Relaxed structures: Al0.75Ga0.25As/In0.125Al0.125Ga0.75As on GaAs(001)

Each layer is strained to the substrate's lattice, and an alloy is one quasirandom cell.

A superlattice of the two layers (Al22As48Ga22In4), relaxed in r2SCAN:
96
Lattice="7.9917 0 0 0 7.9917 0 0 0 34.3019" pbc="T T T"
Al 0.02 0.021 0.718
Al 0.019 3.975 0.707
Ga 3.978 3.974 0.722
Al 3.977 0.02 0.77
As 6.006 0.004 2.132
As 6 3.992 2.117
As 1.987 0.023 2.175
As 1.992 3.973 2.157
Al 5.997 2.001 3.548
Al 5.997 5.991 3.541
Al 1.994 2.002 3.592
Al 1.994 5.99 3.552
As 4.006 1.999 4.974
As 7.98 2 4.98
As 3.999 5.993 4.959
As 7.987 5.991 4.965
Ga 4 3.997 6.388
Al 7.989 3.997 6.381
Ga 4 7.99 6.388
Al 7.989 7.989 6.382
As 1.992 3.997 7.794
As 5.999 4 7.797
As 1.994 7.99 7.8
As 5.997 7.985 7.804
Al 1.995 2.003 9.207
Ga 5.993 2.002 9.21
Al 1.995 5.988 9.21
Al 5.993 5.988 9.215
As 0.001 1.999 10.634
As 3.993 2.004 10.618
As 3.995 5.985 10.613
As 7.989 5.99 10.628
Ga 3.999 3.997 12.046
Al 4.001 7.986 12.008
Al 7.985 7.987 12.044
Al 7.985 3.999 12.051
As 2.019 7.981 13.421
As 5.97 7.988 13.442
As 1.998 4.005 13.463
As 5.991 3.998 13.482
Al 2.017 1.98 14.83
Al 5.968 1.98 14.873
Al 2.019 6.011 14.873
Al 5.97 6.01 14.884
As 0.019 1.899 16.199
As 0.003 6.093 16.241
As 3.968 1.995 16.298
As 3.99 5.993 16.339
Al 0.023 0.021 17.733
In 0.025 3.978 17.731
Ga 3.969 3.975 17.747
Ga 3.974 0.018 17.75
As 6.001 0.098 19.11
As 1.994 0 19.211
As 5.903 3.901 19.194
As 2.085 3.997 19.293
Ga 2.014 1.982 20.67
Ga 5.978 1.979 20.659
Ga 2.019 6.011 20.676
In 5.984 6.017 20.652
As 3.997 1.982 22.101
As 7.99 1.996 22.078
As 0.089 5.994 22.159
As 3.915 6.002 22.182
Ga 0.015 0.016 23.536
Ga 3.984 0.015 23.538
Ga 0.014 3.978 23.536
Ga 3.983 3.975 23.538
As 2.012 0.015 24.949
As 5.992 3.997 24.949
As 5.982 7.988 24.93
As 2 3.984 24.968
Ga 2.012 1.988 26.36
Ga 5.976 1.985 26.355
Ga 2.015 6.008 26.362
Al 5.979 6.005 26.363
As 0.009 1.909 27.717
As -0.001 6.09 27.736
As 3.981 2 27.797
As 3.997 5.991 27.82
Al 0.023 0.017 29.229
Ga 3.98 0.014 29.233
In 0.02 3.987 29.24
Ga 3.973 3.981 29.24
As 6 0.094 30.603
As 2.002 0.002 30.694
As 5.897 3.909 30.7
As 2.091 4.002 30.786
Ga 2.019 1.982 32.155
Ga 5.972 1.978 32.15
Ga 2.026 6.017 32.165
In 5.98 6.023 32.162
As 0 1.994 33.558
As 3.995 1.971 33.602
As 0.1 5.998 33.654
As 3.908 6.018 33.695
